Relaxed structures from a DFT study of Me-amd adsorbed on Al/Ni-terminated NiAl(110) precovered with 4.9 CN per nm²

They can include metastable forms and reference structures, such as a clean host or a free molecule. Learned potentials proposed many of the starting structures, and made any amorphous part.

A slab (Al56C8N8Ni56), relaxed in rev-vdW-DF2 with the first 56 atoms held:
128
Lattice="14.112 0 0 -4.704 11.6418 0 0 0 22.5" pbc="T T F"
Ni 0 0 6
Ni 7.056 0 6
Al 4.704 0.832 6
Al 11.76 0.832 6
Ni 2.352 1.663 6
Ni 9.408 1.663 6
Al 0 2.495 6
Al 7.056 2.495 6
Ni 4.704 3.326 6
Ni 11.76 3.326 6
Al 2.352 4.158 6
Al 9.408 4.158 6
Ni 0 4.989 6
Ni 7.056 4.989 6
Al -2.352 5.821 6
Al 4.704 5.821 6
Ni 2.352 6.652 6
Ni 9.408 6.652 6
Al 0 7.484 6
Al 7.056 7.484 6
Ni -2.352 8.316 6
Ni 4.704 8.316 6
Al 2.352 9.147 6
Al 9.408 9.147 6
Ni 0 9.979 6
Ni 7.056 9.979 6
Al -2.352 10.81 6
Al 4.704 10.81 6
Ni 3.528 0 8.037
Ni 10.584 0 8.037
Al 1.176 0.832 8.037
Al 8.232 0.832 8.037
Ni 5.88 1.663 8.037
Ni 12.936 1.663 8.037
Al 3.528 2.495 8.037
Al 10.584 2.495 8.037
Ni 1.176 3.326 8.037
Ni 8.232 3.326 8.037
Al -1.176 4.158 8.037
Al 5.88 4.158 8.037
Ni 3.528 4.989 8.037
Ni 10.584 4.989 8.037
Al 1.176 5.821 8.037
Al 8.232 5.821 8.037
Ni -1.176 6.652 8.037
Ni 5.88 6.652 8.037
Al 3.528 7.484 8.037
Al 10.584 7.484 8.037
Ni 1.176 8.316 8.037
Ni 8.232 8.316 8.037
Al -1.176 9.147 8.037
Al 5.88 9.147 8.037
Ni -3.528 9.979 8.037
Ni 3.528 9.979 8.037
Al 1.176 10.81 8.037
Al 8.232 10.81 8.037
Al 11.741 0.818 9.997
Al 0.002 2.518 10.028
Al 2.318 4.185 10.036
Al 9.377 4.167 10.044
Al -2.347 5.83 10.027
Al 4.702 5.825 9.984
Al 0.01 7.503 10.035
Al 9.403 9.143 10.038
Al 2.345 9.171 10.002
Al -2.37 10.832 10.003
Al 4.678 10.822 10.033
Ni -0.005 0.02 10.112
Ni 7.016 0.034 10.07
Al 4.691 0.865 10.055
Ni 9.396 1.69 10.121
Al 7.048 2.496 10.055
Ni 4.682 3.337 10.128
Ni 11.742 3.314 10.116
Ni 7.055 5.004 10.144
Ni 9.391 6.643 10.143
Ni 2.365 6.67 10.145
Al 7.059 7.516 10.051
Ni -2.315 8.344 10.115
Ni 4.697 8.302 10.131
Ni -0.025 10.007 10.071
Ni 7.027 9.971 10.147
Ni 2.338 1.691 10.162
Ni 0.003 5.038 10.156
Ni 12.912 1.661 11.922
Ni 3.531 5.009 11.892
Ni 10.529 5.014 11.947
Ni 5.862 6.644 11.893
Ni 1.188 8.402 11.946
Ni 3.457 10.004 11.95
Ni -1.191 11.608 11.919
Ni 5.832 11.637 11.945
Ni -1.188 6.773 12.025
Ni -3.514 9.956 11.959
Ni 5.921 1.595 12.083
Ni 8.258 3.242 12.078
Ni 1.177 3.354 12.056
Al -1.125 4.068 12.094
Al 5.94 4.055 12.113
Al 10.584 7.52 12.11
Ni 8.286 8.298 12.083
Al 8.299 10.718 12.122
Al 8.219 0.776 12.168
Al 1.085 0.95 12.168
Al 3.445 2.537 12.196
Al 10.535 2.541 12.177
Al 8.223 5.906 12.239
Al 1.197 10.796 12.155
Al 1.127 6.022 12.283
Al 3.431 7.633 12.272
Al -1.066 9.129 12.261
Al 5.723 9.233 12.266
C 12.069 0.349 13.348
C -1.989 5.723 13.288
C 4.393 6.257 13.341
N 5.101 5.248 13.414
C -2.705 11.298 13.361
N 11.402 1.373 13.509
C 4.971 1.899 13.624
C 8.277 4.213 13.634
C 1.281 4.301 13.622
C 7.298 8.488 13.615
N -1.952 10.342 13.559
N 11.819 4.608 13.706
N 3.997 2.268 14.213
N 8.26 5.247 14.238
N 6.329 8.822 14.232
N 1.285 5.313 14.259

A slab (Al56C8N8Ni56), relaxed in rev-vdW-DF2 with the first 56 atoms held:
128
Lattice="14.112 0 0 -4.704 11.6418 0 0 0 22.5" pbc="T T F"
Ni 0 0 6
Ni 7.056 0 6
Al 4.704 0.832 6
Al 11.76 0.832 6
Ni 2.352 1.663 6
Ni 9.408 1.663 6
Al 0 2.495 6
Al 7.056 2.495 6
Ni 4.704 3.326 6
Ni 11.76 3.326 6
Al 2.352 4.158 6
Al 9.408 4.158 6
Ni 0 4.989 6
Ni 7.056 4.989 6
Al -2.352 5.821 6
Al 4.704 5.821 6
Ni 2.352 6.652 6
Ni 9.408 6.652 6
Al 0 7.484 6
Al 7.056 7.484 6
Ni -2.352 8.316 6
Ni 4.704 8.316 6
Al 2.352 9.147 6
Al 9.408 9.147 6
Ni 0 9.979 6
Ni 7.056 9.979 6
Al -2.352 10.81 6
Al 4.704 10.81 6
Ni 3.528 0 8.037
Ni 10.584 0 8.037
Al 1.176 0.832 8.037
Al 8.232 0.832 8.037
Ni 5.88 1.663 8.037
Ni 12.936 1.663 8.037
Al 3.528 2.495 8.037
Al 10.584 2.495 8.037
Ni 1.176 3.326 8.037
Ni 8.232 3.326 8.037
Al -1.176 4.158 8.037
Al 5.88 4.158 8.037
Ni 3.528 4.989 8.037
Ni 10.584 4.989 8.037
Al 1.176 5.821 8.037
Al 8.232 5.821 8.037
Ni -1.176 6.652 8.037
Ni 5.88 6.652 8.037
Al 3.528 7.484 8.037
Al 10.584 7.484 8.037
Ni 1.176 8.316 8.037
Ni 8.232 8.316 8.037
Al -1.176 9.147 8.037
Al 5.88 9.147 8.037
Ni -3.528 9.979 8.037
Ni 3.528 9.979 8.037
Al 1.176 10.81 8.037
Al 8.232 10.81 8.037
Al 11.746 0.828 9.998
Al 4.678 0.862 10.048
Al 0.01 2.489 10.035
Al 7.056 2.505 10.041
Al 2.312 4.171 10.048
Al 9.389 4.185 10.047
Al -2.342 5.826 10.024
Al 4.698 5.825 9.986
Al 0.001 7.502 10.046
Al 9.41 9.146 10.046
Al 2.338 9.171 10.022
Al -2.369 10.814 9.995
Al 4.674 10.826 10.045
Ni 6.992 0.015 10.133
Ni 14.086 0.004 10.067
Ni 2.336 1.686 10.121
Ni 9.413 1.709 10.105
Ni 4.682 3.327 10.136
Ni 11.754 3.319 10.11
Ni -0.01 5.007 10.136
Ni 7.071 5.022 10.146
Al 7.064 7.529 10.053
Ni -2.334 8.312 10.063
Ni 0.01 9.988 10.061
Ni 2.337 6.664 10.167
Ni 9.411 6.666 10.166
Ni 4.696 8.322 10.152
Ni 7.054 9.99 10.16
Ni 10.546 0.025 11.942
Ni 12.945 1.626 11.932
Ni 3.536 4.978 11.895
Ni 5.881 6.637 11.893
Ni -1.264 11.599 11.911
Ni 5.909 1.648 12.049
Ni 10.564 5.046 11.951
Ni -1.205 6.776 12.021
Ni 1.166 8.339 12.035
Ni -3.47 10.004 11.953
Ni 3.492 10.015 11.999
Al 8.225 0.827 12.121
Ni 1.176 3.253 12.07
Ni 8.269 3.269 12.068
Al -1.113 4.037 12.094
Al 5.943 4.079 12.111
Ni 8.297 8.318 12.094
Al 1.166 0.792 12.177
Al 3.444 2.482 12.224
Al 10.55 2.561 12.17
Al 1.106 5.937 12.232
Al 8.247 5.919 12.246
Al 3.473 7.565 12.158
Al 10.602 7.585 12.16
Al -1.184 9.206 12.187
Al 5.761 9.251 12.24
Al 8.358 10.729 12.179
Al 1.061 10.908 12.182
C -1.957 5.713 13.299
C 4.376 6.259 13.343
C 12.049 0.344 13.36
N 5.1 5.262 13.421
C 1.9 9.3 13.416
N 11.405 1.386 13.502
C 5.019 1.937 13.635
C 1.288 4.242 13.609
C 8.293 4.222 13.638
C 7.286 8.485 13.617
N 11.859 4.595 13.711
N 2.205 10.354 13.941
N 1.291 5.279 14.207
N 8.283 5.252 14.247
N 6.305 8.812 14.219
N 4.049 2.263 14.253

A slab (Al56C8N8Ni56), relaxed in rev-vdW-DF2 with the first 56 atoms held:
128
Lattice="14.112 0 0 -4.704 11.6418 0 0 0 22.5" pbc="T T F"
Ni 0 0 6
Ni 7.056 0 6
Al 4.704 0.832 6
Al 11.76 0.832 6
Ni 2.352 1.663 6
Ni 9.408 1.663 6
Al 0 2.495 6
Al 7.056 2.495 6
Ni 4.704 3.326 6
Ni 11.76 3.326 6
Al 2.352 4.158 6
Al 9.408 4.158 6
Ni 0 4.989 6
Ni 7.056 4.989 6
Al -2.352 5.821 6
Al 4.704 5.821 6
Ni 2.352 6.652 6
Ni 9.408 6.652 6
Al 0 7.484 6
Al 7.056 7.484 6
Ni -2.352 8.316 6
Ni 4.704 8.316 6
Al 2.352 9.147 6
Al 9.408 9.147 6
Ni 0 9.979 6
Ni 7.056 9.979 6
Al -2.352 10.81 6
Al 4.704 10.81 6
Ni 3.528 0 8.037
Ni 10.584 0 8.037
Al 1.176 0.832 8.037
Al 8.232 0.832 8.037
Ni 5.88 1.663 8.037
Ni 12.936 1.663 8.037
Al 3.528 2.495 8.037
Al 10.584 2.495 8.037
Ni 1.176 3.326 8.037
Ni 8.232 3.326 8.037
Al -1.176 4.158 8.037
Al 5.88 4.158 8.037
Ni 3.528 4.989 8.037
Ni 10.584 4.989 8.037
Al 1.176 5.821 8.037
Al 8.232 5.821 8.037
Ni -1.176 6.652 8.037
Ni 5.88 6.652 8.037
Al 3.528 7.484 8.037
Al 10.584 7.484 8.037
Ni 1.176 8.316 8.037
Ni 8.232 8.316 8.037
Al -1.176 9.147 8.037
Al 5.88 9.147 8.037
Ni -3.528 9.979 8.037
Ni 3.528 9.979 8.037
Al 1.176 10.81 8.037
Al 8.232 10.81 8.037
Al 11.742 0.818 10.005
Al 4.684 0.857 10.025
Al 0.01 2.514 10.04
Al 7.066 2.502 10.037
Al 2.329 4.182 10.038
Al -2.349 5.819 10.013
Al 4.684 5.834 9.998
Al 0.01 7.51 10.047
Al 7.059 7.508 10.049
Al 9.395 9.14 10.034
Al 2.33 9.159 10.023
Al -2.353 10.828 10.015
Al 4.686 10.829 10.02
Ni 14.104 0.012 10.109
Ni 2.322 1.69 10.117
Ni 9.393 1.689 10.123
Ni 11.756 3.309 10.124
Ni 4.711 3.364 10.055
Al 9.378 4.166 10.052
Ni 9.385 6.636 10.14
Ni -2.332 8.326 10.099
Ni 4.712 8.309 10.113
Ni 0.015 10.021 10.15
Ni 7.021 9.969 10.148
Ni 2.318 11.636 10.058
Ni 0.001 5.026 10.154
Ni 7.045 4.997 10.166
Ni 2.333 6.678 10.196
Ni 10.507 0.006 11.949
Ni 12.932 1.642 11.933
Ni 5.874 1.684 11.934
Ni 3.531 4.966 11.923
Ni 10.565 5.018 11.945
Ni 5.874 6.629 11.898
Ni -3.534 9.956 11.95
Ni 3.484 10.042 11.917
Ni 3.546 0.038 11.957
Ni -1.224 6.734 12.005
Al 3.584 2.464 12.118
Ni 1.258 3.322 12.081
Ni 8.234 3.261 12.098
Al -1.09 4.035 12.105
Al 10.563 7.52 12.103
Ni 8.267 8.294 12.083
Ni 1.199 8.385 12.067
Al 8.291 10.719 12.123
Al 8.176 0.824 12.164
Al 1.119 0.931 12.172
Al 10.528 2.548 12.174
Al 5.905 4.045 12.188
Al 8.233 5.896 12.242
Al 3.478 7.612 12.179
Al -1.122 9.115 12.162
Al 1.111 5.981 12.255
Al 5.73 9.241 12.266
Al 1.167 10.983 12.313
C 12.046 0.341 13.347
C -1.954 5.69 13.311
C 4.378 6.285 13.338
C -2.679 11.251 13.363
N 11.392 1.376 13.499
N 5.11 5.303 13.477
N -1.936 10.281 13.527
C 1.335 4.297 13.627
C 7.285 8.483 13.62
C 8.314 4.23 13.654
N 11.862 4.577 13.731
C 1.268 9.276 13.672
N 1.296 5.325 14.241
N 6.319 8.818 14.24
N 8.315 5.262 14.261
N 1.281 10.261 14.349

A slab (Al56C8N8Ni56), relaxed in rev-vdW-DF2 with the first 56 atoms held:
128
Lattice="14.112 0 0 -4.704 11.6418 0 0 0 22.5" pbc="T T F"
Ni 0 0 6
Ni 7.056 0 6
Al 4.704 0.832 6
Al 11.76 0.832 6
Ni 2.352 1.663 6
Ni 9.408 1.663 6
Al 0 2.495 6
Al 7.056 2.495 6
Ni 4.704 3.326 6
Ni 11.76 3.326 6
Al 2.352 4.158 6
Al 9.408 4.158 6
Ni 0 4.989 6
Ni 7.056 4.989 6
Al -2.352 5.821 6
Al 4.704 5.821 6
Ni 2.352 6.652 6
Ni 9.408 6.652 6
Al 0 7.484 6
Al 7.056 7.484 6
Ni -2.352 8.316 6
Ni 4.704 8.316 6
Al 2.352 9.147 6
Al 9.408 9.147 6
Ni 0 9.979 6
Ni 7.056 9.979 6
Al -2.352 10.81 6
Al 4.704 10.81 6
Ni 3.528 0 8.037
Ni 10.584 0 8.037
Al 1.176 0.832 8.037
Al 8.232 0.832 8.037
Ni 5.88 1.663 8.037
Ni 12.936 1.663 8.037
Al 3.528 2.495 8.037
Al 10.584 2.495 8.037
Ni 1.176 3.326 8.037
Ni 8.232 3.326 8.037
Al -1.176 4.158 8.037
Al 5.88 4.158 8.037
Ni 3.528 4.989 8.037
Ni 10.584 4.989 8.037
Al 1.176 5.821 8.037
Al 8.232 5.821 8.037
Ni -1.176 6.652 8.037
Ni 5.88 6.652 8.037
Al 3.528 7.484 8.037
Al 10.584 7.484 8.037
Ni 1.176 8.316 8.037
Ni 8.232 8.316 8.037
Al -1.176 9.147 8.037
Al 5.88 9.147 8.037
Ni -3.528 9.979 8.037
Ni 3.528 9.979 8.037
Al 1.176 10.81 8.037
Al 8.232 10.81 8.037
Al 4.722 0.83 10.032
Al 11.752 0.816 10.011
Al 0.004 2.49 10.006
Al 7.05 2.5 10.049
Al 9.416 4.146 10.033
Al 2.347 4.164 10.027
Al 4.714 5.838 10.015
Al -0.022 7.499 10.041
Al 7.073 7.478 10.02
Al 2.35 9.143 10.039
Al 9.405 9.139 10.006
Al -2.358 10.813 10.033
Al 4.705 10.805 9.996
Ni 7.072 0.008 10.135
Ni 9.388 1.651 10.108
Ni 11.773 3.318 10.121
Ni 7.049 4.963 10.114
Al -2.346 5.808 10.052
Ni 2.344 6.66 10.146
Ni 9.447 6.657 10.09
Ni -2.363 8.301 10.149
Ni 4.706 8.319 10.121
Ni -0.001 9.99 10.136
Ni 7.05 9.97 10.097
Ni 9.398 11.629 10.107
Ni 2.362 1.662 10.158
Ni 4.69 3.34 10.165
Ni 0.002 4.99 10.171
Ni 12.899 1.621 11.931
Ni 1.138 3.295 11.943
Ni 3.585 5.02 11.932
Ni 5.871 11.638 11.95
Ni 3.489 0.056 12.034
Ni 5.904 1.725 12.022
Ni 10.576 5.003 12.019
Ni 5.967 6.676 11.962
Ni 1.191 8.331 12.012
Ni 8.249 8.292 11.972
Ni -3.532 9.95 11.957
Ni 3.547 9.995 11.955
Al 10.644 2.402 12.098
Ni 8.206 3.376 12.063
Al 8.246 5.854 12.075
Ni -1.194 6.585 12.077
Al -1.228 9.281 12.139
Al 1.264 10.74 12.139
Al 8.154 10.875 12.146
Al 1.195 0.715 12.165
Al 8.189 0.933 12.188
Al 3.566 2.461 12.168
Al 5.943 4.11 12.243
Al -1.246 4.193 12.209
Al 1.143 5.892 12.15
Al 10.633 7.384 12.234
Al 3.465 7.595 12.191
Al 5.958 9.063 12.163
C 4.689 0.426 13.362
C 0.21 1.949 13.402
C 9.408 3.674 13.403
C 2.049 4.611 13.374
C 4.494 6.353 13.382
C -0.447 7.618 13.384
C 9.09 9.597 13.377
C 5.029 10.37 13.383
N -0.507 2.937 13.542
N 2.734 3.606 13.529
N 4.324 11.376 13.527
N 5.222 5.384 13.59
N 9.828 8.625 13.576
N 5.816 0.319 13.826
N -0.155 8.717 13.834
N 10.531 3.573 13.866

A slab (Al56C12H9N10Ni56), relaxed in rev-vdW-DF2 with the first 56 atoms held:
143
Lattice="14.112 0 0 -4.704 11.6418 0 0 0 25" pbc="T T F"
Ni 0 0 6
Ni 7.056 0 6
Al 4.704 0.832 6
Al 11.76 0.832 6
Ni 2.352 1.663 6
Ni 9.408 1.663 6
Al 0 2.495 6
Al 7.056 2.495 6
Ni 4.704 3.326 6
Ni 11.76 3.326 6
Al 2.352 4.158 6
Al 9.408 4.158 6
Ni 0 4.989 6
Ni 7.056 4.989 6
Al -2.352 5.821 6
Al 4.704 5.821 6
Ni 2.352 6.652 6
Ni 9.408 6.652 6
Al 0 7.484 6
Al 7.056 7.484 6
Ni -2.352 8.316 6
Ni 4.704 8.316 6
Al 2.352 9.147 6
Al 9.408 9.147 6
Ni 0 9.979 6
Ni 7.056 9.979 6
Al -2.352 10.81 6
Al 4.704 10.81 6
Ni 3.528 0 8.037
Ni 10.584 0 8.037
Al 1.176 0.832 8.037
Al 8.232 0.832 8.037
Ni 5.88 1.663 8.037
Ni 12.936 1.663 8.037
Al 3.528 2.495 8.037
Al 10.584 2.495 8.037
Ni 1.176 3.326 8.037
Ni 8.232 3.326 8.037
Al -1.176 4.158 8.037
Al 5.88 4.158 8.037
Ni 3.528 4.989 8.037
Ni 10.584 4.989 8.037
Al 1.176 5.821 8.037
Al 8.232 5.821 8.037
Ni -1.176 6.652 8.037
Ni 5.88 6.652 8.037
Al 3.528 7.484 8.037
Al 10.584 7.484 8.037
Ni 1.176 8.316 8.037
Ni 8.232 8.316 8.037
Al -1.176 9.147 8.037
Al 5.88 9.147 8.037
Ni -3.528 9.979 8.037
Ni 3.528 9.979 8.037
Al 1.176 10.81 8.037
Al 8.232 10.81 8.037
Al 11.733 0.82 9.999
Al 4.694 0.855 10.031
Al 0.008 2.515 10.03
Al 7.045 2.491 10.044
Al 2.316 4.175 10.033
Al 9.386 4.157 10.03
Al -2.347 5.824 10.021
Al 4.705 5.817 9.981
Al -0.002 7.496 10.012
Al 7.07 7.516 10.048
Al 9.4 9.141 10.039
Al 2.356 9.173 10
Al -2.359 10.824 10.006
Al 4.685 10.821 10.023
Ni -0.002 0.019 10.11
Ni 4.68 3.334 10.114
Ni 11.757 3.313 10.104
Ni 7.066 5.007 10.135
Ni 9.393 6.64 10.137
Ni 2.365 6.656 10.109
Ni -2.33 8.334 10.103
Ni 4.713 8.286 10.087
Ni 0.02 10.023 10.116
Ni 7.031 9.972 10.137
Ni 7.031 0.026 10.222
Ni 2.338 1.681 10.158
Ni 9.35 1.655 10.167
Ni 0.007 5.034 10.156
Ni 12.922 1.656 11.921
Ni 3.522 5.009 11.883
Ni 10.532 5.015 11.941
Ni 5.869 6.643 11.882
Ni 1.171 8.378 11.894
Ni 3.502 10.001 11.913
Ni -1.156 11.611 11.92
Ni 5.798 11.634 11.947
Ni 5.866 1.629 12.006
Ni 8.256 3.266 12.04
Ni -1.188 6.759 12.015
Ni -3.52 9.951 11.958
Al 10.542 2.541 12.123
Ni 1.182 3.357 12.072
Al -1.125 4.065 12.096
Al 5.936 4.065 12.099
Al 10.575 7.516 12.111
Ni 8.27 8.299 12.098
Al 8.3 10.716 12.112
Al 1.096 0.944 12.165
Al 3.446 2.538 12.185
Al 8.231 5.906 12.23
Al 3.432 7.633 12.232
Al -1.1 9.125 12.178
Al 1.134 6.009 12.264
Al 5.742 9.215 12.253
Al 1.236 10.79 12.434
Al 8.185 0.802 12.504
C 12.055 0.337 13.325
C -1.995 5.722 13.284
C 4.39 6.265 13.31
C -2.679 11.288 13.339
N 5.091 5.251 13.406
N 11.409 1.38 13.479
C 4.977 1.905 13.59
C 8.21 4.21 13.61
C 1.274 4.314 13.636
C 7.294 8.511 13.638
N -1.931 10.33 13.552
N 11.812 4.611 13.713
N 4.037 2.248 14.247
N 8.199 5.219 14.254
N 1.274 5.323 14.278
N 6.338 8.85 14.273
N 7.946 0.683 14.44
H 0.552 8.861 14.36
N 1.552 10.707 14.351
H 9.481 2.101 14.698
C 2.373 11.508 15.048
C 0.873 9.627 15.085
C 8.757 1.552 15.303
H -0.022 9.984 15.618
H 8.142 2.3 15.829
H 1.55 9.118 15.787
H 9.328 0.968 16.042
C 2.319 11.492 16.555
H 1.397 11.04 16.925
H 7.087 0.87 16.951
H 3.172 10.927 16.966

A slab (Al56C12H9N10Ni56), relaxed in rev-vdW-DF2 with the first 56 atoms held:
143
Lattice="14.112 0 0 -4.704 11.6418 0 0 0 25" pbc="T T F"
Ni 0 0 6
Ni 7.056 0 6
Al 4.704 0.832 6
Al 11.76 0.832 6
Ni 2.352 1.663 6
Ni 9.408 1.663 6
Al 0 2.495 6
Al 7.056 2.495 6
Ni 4.704 3.326 6
Ni 11.76 3.326 6
Al 2.352 4.158 6
Al 9.408 4.158 6
Ni 0 4.989 6
Ni 7.056 4.989 6
Al -2.352 5.821 6
Al 4.704 5.821 6
Ni 2.352 6.652 6
Ni 9.408 6.652 6
Al 0 7.484 6
Al 7.056 7.484 6
Ni -2.352 8.316 6
Ni 4.704 8.316 6
Al 2.352 9.147 6
Al 9.408 9.147 6
Ni 0 9.979 6
Ni 7.056 9.979 6
Al -2.352 10.81 6
Al 4.704 10.81 6
Ni 3.528 0 8.037
Ni 10.584 0 8.037
Al 1.176 0.832 8.037
Al 8.232 0.832 8.037
Ni 5.88 1.663 8.037
Ni 12.936 1.663 8.037
Al 3.528 2.495 8.037
Al 10.584 2.495 8.037
Ni 1.176 3.326 8.037
Ni 8.232 3.326 8.037
Al -1.176 4.158 8.037
Al 5.88 4.158 8.037
Ni 3.528 4.989 8.037
Ni 10.584 4.989 8.037
Al 1.176 5.821 8.037
Al 8.232 5.821 8.037
Ni -1.176 6.652 8.037
Ni 5.88 6.652 8.037
Al 3.528 7.484 8.037
Al 10.584 7.484 8.037
Ni 1.176 8.316 8.037
Ni 8.232 8.316 8.037
Al -1.176 9.147 8.037
Al 5.88 9.147 8.037
Ni -3.528 9.979 8.037
Ni 3.528 9.979 8.037
Al 1.176 10.81 8.037
Al 8.232 10.81 8.037
Al 4.698 0.848 10.024
Al 11.747 0.822 10.014
Al 0.005 2.522 10.037
Al 7.05 2.483 10.044
Al 2.32 4.164 10.036
Al 9.386 4.165 10.043
Al -2.358 5.843 10.011
Al 4.709 5.81 9.977
Al -0.007 7.499 10.013
Al 7.067 7.5 10.04
Al 9.389 9.148 10.035
Al 2.356 9.164 10.001
Al -2.345 10.827 9.996
Al 4.689 10.819 10.027
Ni 0.014 0.021 10.113
Ni 4.681 3.326 10.115
Ni 11.727 3.316 10.08
Ni 0.024 5.044 10.121
Ni 7.071 4.999 10.137
Ni 2.371 6.65 10.105
Ni -2.362 8.338 10.127
Ni 4.713 8.282 10.088
Ni 0.026 10.013 10.117
Ni 7.03 9.965 10.139
Ni 7.038 0.017 10.219
Ni 2.344 1.68 10.162
Ni 9.355 1.65 10.171
Ni 9.399 6.653 10.176
Ni 12.942 1.698 11.947
Ni 3.515 5.02 11.879
Ni 5.848 6.646 11.879
Ni 1.183 8.35 11.901
Ni -3.509 9.99 11.936
Ni 3.503 9.98 11.915
Ni -1.143 11.611 11.918
Ni 5.865 1.601 12.001
Ni 8.264 3.242 12.044
Al -1.144 4.143 12.041
Ni 10.677 4.917 11.978
Ni -1.128 6.673 11.962
Ni 5.802 11.637 11.954
Al 10.555 2.514 12.144
Ni 1.172 3.362 12.094
Al 5.949 4.038 12.092
Ni 8.234 8.292 12.077
Al 8.304 10.717 12.102
Al 1.106 0.948 12.177
Al 3.447 2.556 12.192
Al 8.229 5.886 12.216
Al 3.445 7.609 12.238
Al 10.531 7.591 12.164
Al -1.089 9.09 12.157
Al 5.746 9.22 12.25
Al 1.143 5.981 12.283
Al 1.239 10.763 12.437
Al 8.182 0.779 12.515
C 12.078 0.338 13.318
C 5.036 5.322 13.299
C 11.388 5.914 13.335
C -2.658 11.284 13.344
N 4.34 6.334 13.432
N 11.416 1.36 13.524
N -1.934 10.296 13.506
C 4.968 1.862 13.581
C 8.189 4.201 13.605
C 7.285 8.511 13.633
C 1.322 4.307 13.669
N -2.414 6.999 13.806
N 4.033 2.208 14.243
N 8.166 5.221 14.231
N 1.336 5.301 14.332
N 6.332 8.844 14.275
N 7.926 0.658 14.449
H 0.513 8.847 14.361
N 1.528 10.685 14.356
H 9.452 2.082 14.708
C 0.835 9.612 15.086
C 2.349 11.484 15.056
C 8.731 1.53 15.314
H -0.062 9.976 15.611
H 8.112 2.276 15.839
H 1.502 9.098 15.793
H 9.303 0.949 16.054
C 2.293 11.467 16.562
H 1.371 11.013 16.931
H 7.055 0.846 16.959
H 3.147 10.906 16.974

A slab (Al56C12H9N10Ni56), relaxed in rev-vdW-DF2 with the first 56 atoms held:
143
Lattice="14.112 0 0 -4.704 11.6418 0 0 0 25" pbc="T T F"
Ni 0 0 6
Ni 7.056 0 6
Al 4.704 0.832 6
Al 11.76 0.832 6
Ni 2.352 1.663 6
Ni 9.408 1.663 6
Al 0 2.495 6
Al 7.056 2.495 6
Ni 4.704 3.326 6
Ni 11.76 3.326 6
Al 2.352 4.158 6
Al 9.408 4.158 6
Ni 0 4.989 6
Ni 7.056 4.989 6
Al -2.352 5.821 6
Al 4.704 5.821 6
Ni 2.352 6.652 6
Ni 9.408 6.652 6
Al 0 7.484 6
Al 7.056 7.484 6
Ni -2.352 8.316 6
Ni 4.704 8.316 6
Al 2.352 9.147 6
Al 9.408 9.147 6
Ni 0 9.979 6
Ni 7.056 9.979 6
Al -2.352 10.81 6
Al 4.704 10.81 6
Ni 3.528 0 8.037
Ni 10.584 0 8.037
Al 1.176 0.832 8.037
Al 8.232 0.832 8.037
Ni 5.88 1.663 8.037
Ni 12.936 1.663 8.037
Al 3.528 2.495 8.037
Al 10.584 2.495 8.037
Ni 1.176 3.326 8.037
Ni 8.232 3.326 8.037
Al -1.176 4.158 8.037
Al 5.88 4.158 8.037
Ni 3.528 4.989 8.037
Ni 10.584 4.989 8.037
Al 1.176 5.821 8.037
Al 8.232 5.821 8.037
Ni -1.176 6.652 8.037
Ni 5.88 6.652 8.037
Al 3.528 7.484 8.037
Al 10.584 7.484 8.037
Ni 1.176 8.316 8.037
Ni 8.232 8.316 8.037
Al -1.176 9.147 8.037
Al 5.88 9.147 8.037
Ni -3.528 9.979 8.037
Ni 3.528 9.979 8.037
Al 1.176 10.81 8.037
Al 8.232 10.81 8.037
Al 11.769 0.846 10.031
Al -0.025 2.521 10.043
Al 9.413 4.144 10.014
Al 2.343 4.167 9.991
Al -2.345 5.836 10.048
Al 4.717 5.845 10.036
Al -0.03 7.503 10.019
Al 7.036 7.476 10.043
Al 9.387 9.149 9.99
Al 2.343 9.162 10.018
Al -2.363 10.838 10.034
Al 4.699 10.805 9.982
Al 4.729 0.839 10.08
Ni 9.395 1.647 10.113
Ni 2.347 1.672 10.128
Al 7.036 2.484 10.058
Ni 4.689 3.315 10.09
Ni 11.768 3.356 10.146
Ni 7.071 5.002 10.062
Ni 2.358 6.636 10.09
Ni 9.419 6.65 10.101
Ni -2.352 8.343 10.137
Ni 4.682 8.308 10.124
Ni 7.049 9.987 10.114
Ni 14.098 0.02 10.162
Ni -0.009 5.02 10.197
Ni -0.003 10.021 10.178
Ni 2.334 11.639 10.165
Ni 1.205 3.329 11.905
Ni 3.57 4.968 11.904
Ni 1.157 8.351 11.892
Ni -3.572 9.947 11.89
Ni 3.527 9.986 11.906
Ni 5.863 11.63 11.929
Ni 8.187 3.367 11.978
Al 5.919 4.157 12.04
Ni 10.52 5.039 12.012
Ni 8.214 8.284 11.953
Ni -1.179 11.636 12.025
Ni 12.94 1.671 12.071
Al 3.594 2.422 12.133
Al 10.63 2.394 12.093
Al 8.193 5.85 12.109
Ni 5.891 6.59 12.116
Ni -1.162 6.69 12.071
Al 5.936 9.041 12.129
Al 1.102 0.857 12.201
Al 8.188 0.912 12.159
Ni 5.903 1.691 12.167
Al 1.139 5.943 12.182
Al 10.622 7.423 12.154
Al 3.409 7.564 12.219
Al -1.189 9.242 12.214
Al 8.144 10.908 12.179
Al -1.233 4.293 12.252
Al 1.178 10.812 12.351
C 9.798 4.016 13.336
C 2.056 4.608 13.323
C 9.07 9.601 13.359
C 5.001 10.328 13.35
N 2.747 3.595 13.476
N 9.834 8.64 13.492
N 4.33 11.358 13.487
C 2.652 0.267 13.621
C -1.062 2.624 13.635
C 4.903 6.816 13.645
C -1.192 7.614 13.659
N 9.465 2.922 13.779
N 5.919 1.629 14.145
N 1.386 10.96 14.246
N 1.695 0.597 14.257
N -1.055 3.641 14.266
H 5.351 3.66 14.328
N 3.955 7.176 14.28
N -1.231 8.616 14.308
H 1.521 8.874 14.365
C 6.091 0.51 14.858
C 5.896 2.889 14.897
C 1.622 9.743 15.031
H 6.914 3.268 15.096
H 2.645 9.71 15.441
H 5.352 2.797 15.848
H 0.884 9.623 15.837
C 6.309 0.592 16.348
H 6.982 1.421 16.601
H 2.04 11.312 16.741
H 5.352 0.762 16.868
